Relaxed structures: Fm-3m NaCl(100) on Pbam Bi2Al4O9(010)

6 cells of NaCl(100) on 2 of Bi2Al4O9(010), with [011] along [100]; the film is strained by −2.0% and −3.6% in the plane and +1.3% along its normal. The learned potential PET-MAD placed the film on the substrate, for up to three pairs of terminations. DFT then relaxed up to 6 Å on each side of the interface, with the rest of the substrate held and the rest of the film rigid, and the same atoms of each slab alone.

The interface (40 Al, 20 Bi, 42 Cl, 42 Na and 90 O atoms), relaxed in r2SCAN+rVV10:
234
Lattice="0 7.6954 0 -11.3532 0 0 0 0 56" pbc="T T F"
Bi -5.781 1.95 7.449
Bi -0.104 1.95 7.449
O -9.682 2.85 7.695
O -4.005 2.85 7.695
O -6.915 3.17 8.622
O -1.239 3.17 8.622
Al -8.535 2.617 8.98
Al -2.858 2.617 8.98
O -11.284 0.734 9.206
O -5.607 0.734 9.206
O -8.466 0.828 9.268
O -2.789 0.828 9.268
Al -9.864 7.62 10.134
Al -7.089 7.638 10.143
Al -4.187 7.62 10.134
Al -1.412 7.638 10.143
O -9.002 3.442 10.451
O -3.326 3.442 10.451
O -8.489 6.432 10.512
O -2.812 6.432 10.512
O -11.327 6.534 10.595
O -5.65 6.534 10.595
Bi -11.226 2.687 11.337
Bi -5.549 2.687 11.337
Al -8.586 4.877 11.352
Al -2.91 4.877 11.352
O -9.907 0.922 11.689
O -7.085 0.934 11.68
O -4.23 0.922 11.689
O -1.408 0.934 11.68
O -7.122 4.781 12.378
O -1.446 4.781 12.378
O -9.967 4.856 12.47
O -4.29 4.856 12.47
Bi -5.738 6.415 12.737
Bi -0.061 6.415 12.737
Al -8.485 1.151 12.764
Al -2.809 1.151 12.764
O -8.523 2.782 13.39
O -2.846 2.782 13.39
O -5.677 2.746 13.525
O 0 2.746 13.525
O -8.515 0 14.079
O -2.838 0 14.079
Al -9.876 3.848 14.079
Al -7.154 3.848 14.079
Al -4.199 3.848 14.079
Al -1.477 3.848 14.079
O -5.677 4.949 14.633
O 0 4.949 14.633
O -8.515 4.905 14.785
O -2.838 4.905 14.785
Bi -5.677 1.285 15.416
Bi 0 1.285 15.416
Al -8.515 6.551 15.392
Al -2.838 6.551 15.392
O -9.932 2.874 15.749
O -7.098 2.874 15.749
O -4.256 2.874 15.749
O -1.421 2.874 15.749
O -9.932 6.722 16.46
O -7.098 6.722 16.46
O -4.256 6.722 16.46
O -1.421 6.722 16.46
Al -8.515 2.703 16.817
Al -2.838 2.703 16.817
Bi -5.677 5.132 16.793
Bi 0 5.132 16.793
O -8.515 1.058 17.424
O -2.838 1.058 17.424
O -5.677 1.102 17.576
O 0 1.102 17.576
Al -9.876 0 18.13
Al -7.154 0 18.13
Al -4.199 0 18.13
Al -1.477 0 18.13
O -8.515 3.848 18.13
O -2.838 3.848 18.13
O -5.677 6.594 18.684
O 0 6.594 18.684
O -8.515 6.638 18.836
O -2.838 6.638 18.836
Al -8.515 4.992 19.443
Al -2.838 4.992 19.443
Bi -5.677 2.563 19.467
Bi 0 2.563 19.467
O -9.932 0.974 19.8
O -7.098 0.974 19.8
O -4.256 0.974 19.8
O -1.421 0.974 19.8
O -9.932 4.821 20.511
O -7.098 4.821 20.511
O -4.256 4.821 20.511
O -1.421 4.821 20.511
Bi -5.677 6.411 20.843
Bi 0 6.411 20.843
Al -8.515 1.145 20.867
Al -2.838 1.145 20.867
O -8.515 2.79 21.475
O -2.838 2.79 21.475
O -5.677 2.746 21.626
O 0 2.746 21.626
O -8.515 0 22.181
O -2.838 0 22.181
Al -9.876 3.848 22.181
Al -7.154 3.848 22.181
Al -4.199 3.848 22.181
Al -1.477 3.848 22.181
O -5.677 4.947 22.782
O 0 4.94 22.768
O -8.514 4.904 22.866
O -2.84 4.904 22.866
Bi -0.001 1.258 23.499
Al -8.522 6.535 23.478
Al -2.832 6.535 23.478
Bi -5.677 1.357 23.602
O -9.94 2.827 23.797
O -1.414 2.828 23.797
O -7.112 2.936 23.913
O -4.242 2.935 23.912
O -9.931 6.758 24.531
O -1.423 6.758 24.53
O -7.119 6.719 24.594
O -4.235 6.721 24.593
Al -8.591 2.818 24.945
Al -2.764 2.818 24.945
Bi 0 5.003 24.946
Bi -5.676 5.077 24.93
O 0 1.142 25.692
O -8.512 1.219 25.722
O -5.677 1.152 25.728
O -2.841 1.219 25.722
O -8.944 4.214 25.911
O -2.418 4.214 25.913
Al -9.908 0.018 26.075
Al -7.14 0.033 26.146
Al -4.213 0.034 26.146
Al -1.446 0.017 26.075
O 0 6.729 26.843
O -5.676 6.848 26.954
O -8.547 6.855 27.035
O -2.807 6.856 27.035
Al -8.63 5.069 27.406
Al -2.726 5.07 27.408
O -7.096 4.515 27.993
O -4.255 4.518 28.008
O -9.849 4.827 28.653
O -1.504 4.828 28.651
Bi -5.68 5.713 28.785
Bi 0 6.174 28.956
Na -9.392 3.54 30.588
Na -1.986 3.543 30.58
Cl -0.012 1.527 31.23
Cl -7.596 1.583 31.479
Cl -3.781 1.583 31.479
Cl -7.564 5.423 31.583
Cl -3.812 5.423 31.587
Cl -0.011 5.31 31.724
Na -5.689 3.439 31.795
Na -9.444 7.372 31.779
Na -5.688 7.412 31.813
Na -1.933 7.372 31.78
Na -0.015 1.666 34.313
Na -7.619 1.613 34.435
Na -3.764 1.613 34.435
Na -7.612 5.415 34.448
Na -3.77 5.415 34.449
Cl -9.464 3.51 34.483
Cl -5.691 3.505 34.48
Cl -1.919 3.51 34.484
Na -0.015 5.378 34.509
Cl -9.5 7.371 34.459
Cl -5.691 7.369 34.48
Cl -1.883 7.371 34.46
Cl -7.584 1.591 37.277
Cl -3.799 1.591 37.277
Cl -0.015 1.591 37.277
Na -9.476 3.515 37.277
Na -5.691 3.515 37.277
Na -1.907 3.515 37.277
Cl -7.584 5.439 37.277
Cl -3.799 5.439 37.277
Cl -0.015 5.439 37.277
Na -9.476 7.362 37.277
Na -5.691 7.362 37.277
Na -1.907 7.362 37.277
Na -7.584 1.591 40.088
Na -3.799 1.591 40.088
Na -0.015 1.591 40.088
Cl -9.476 3.515 40.088
Cl -5.691 3.515 40.088
Cl -1.907 3.515 40.088
Na -7.584 5.439 40.088
Na -3.799 5.439 40.088
Na -0.015 5.439 40.088
Cl -9.476 7.362 40.088
Cl -5.691 7.362 40.088
Cl -1.907 7.362 40.088
Cl -7.584 1.591 42.9
Cl -3.799 1.591 42.9
Cl -0.015 1.591 42.9
Na -9.476 3.515 42.9
Na -5.691 3.515 42.9
Na -1.907 3.515 42.9
Cl -7.584 5.439 42.9
Cl -3.799 5.439 42.9
Cl -0.015 5.439 42.9
Na -9.476 7.362 42.9
Na -5.691 7.362 42.9
Na -1.907 7.362 42.9
Na -7.574 1.595 45.728
Na -3.789 1.595 45.728
Na -0.005 1.595 45.728
Cl -9.47 3.515 45.696
Cl -5.686 3.515 45.696
Cl -1.901 3.515 45.696
Na -7.574 5.443 45.728
Na -3.789 5.443 45.728
Na -0.005 5.443 45.728
Cl -9.47 7.363 45.696
Cl -5.686 7.363 45.696
Cl -1.901 7.363 45.696
Na -9.472 3.514 48.462
Na -5.688 3.514 48.462
Na -1.904 3.514 48.462
Na -9.472 7.362 48.462
Na -5.688 7.362 48.462
Na -1.904 7.362 48.462
Cl -7.58 1.589 48.579
Cl -3.796 1.589 48.579
Cl -0.011 1.589 48.579
Cl -7.58 5.437 48.579
Cl -3.796 5.437 48.579
Cl -0.011 5.437 48.579

The strained slab of Fm-3m NaCl(100) alone (42 Cl and 42 Na atoms), relaxed in r2SCAN+rVV10:
84
Lattice="0 7.6954 0 -11.3532 0 0 0 0 30.24" pbc="T T F"
Cl -7.591 1.581 6.632
Cl -3.807 1.583 6.632
Cl -0.025 1.583 6.633
Cl -7.592 5.431 6.635
Cl -3.806 5.429 6.637
Cl -0.023 5.429 6.634
Na -9.482 3.508 6.752
Na -5.699 3.506 6.753
Na -1.918 3.507 6.756
Na -9.485 7.355 6.752
Na -5.697 7.355 6.754
Na -1.913 7.353 6.751
Na -7.598 1.586 9.469
Na -3.809 1.588 9.471
Na -0.025 1.584 9.471
Cl -9.481 3.505 9.509
Cl -5.699 3.507 9.507
Cl -1.916 3.509 9.511
Na -7.592 5.433 9.466
Na -3.809 5.433 9.47
Na -0.021 5.432 9.468
Cl -9.486 7.355 9.508
Cl -5.702 7.356 9.51
Cl -1.916 7.355 9.509
Cl -7.593 1.585 12.306
Cl -3.809 1.585 12.306
Cl -0.024 1.585 12.306
Na -9.485 3.509 12.306
Na -5.701 3.509 12.306
Na -1.916 3.509 12.306
Cl -7.593 5.433 12.306
Cl -3.809 5.433 12.306
Cl -0.024 5.433 12.306
Na -9.485 7.356 12.306
Na -5.701 7.356 12.306
Na -1.916 7.356 12.306
Na -7.593 1.585 15.117
Na -3.809 1.585 15.117
Na -0.024 1.585 15.117
Cl -9.485 3.509 15.117
Cl -5.701 3.509 15.117
Cl -1.916 3.509 15.117
Na -7.593 5.433 15.117
Na -3.809 5.433 15.117
Na -0.024 5.433 15.117
Cl -9.485 7.356 15.117
Cl -5.701 7.356 15.117
Cl -1.916 7.356 15.117
Cl -7.593 1.585 17.928
Cl -3.809 1.585 17.928
Cl -0.024 1.585 17.928
Na -9.485 3.509 17.928
Na -5.701 3.509 17.928
Na -1.916 3.509 17.928
Cl -7.593 5.433 17.928
Cl -3.809 5.433 17.928
Cl -0.024 5.433 17.928
Na -9.485 7.356 17.928
Na -5.701 7.356 17.928
Na -1.916 7.356 17.928
Cl -9.48 3.509 20.725
Cl -5.695 3.509 20.725
Cl -1.911 3.509 20.725
Cl -9.48 7.357 20.725
Cl -5.695 7.357 20.725
Cl -1.911 7.357 20.725
Na -7.583 1.589 20.757
Na -3.799 1.589 20.757
Na -0.014 1.589 20.757
Na -7.583 5.437 20.757
Na -3.799 5.437 20.757
Na -0.014 5.437 20.757
Na -9.482 3.508 23.491
Na -5.697 3.508 23.491
Na -1.913 3.508 23.491
Na -9.482 7.356 23.491
Na -5.697 7.356 23.491
Na -1.913 7.356 23.491
Cl -7.589 1.583 23.608
Cl -3.805 1.583 23.608
Cl -0.021 1.583 23.608
Cl -7.589 5.431 23.608
Cl -3.805 5.431 23.608
Cl -0.021 5.431 23.608
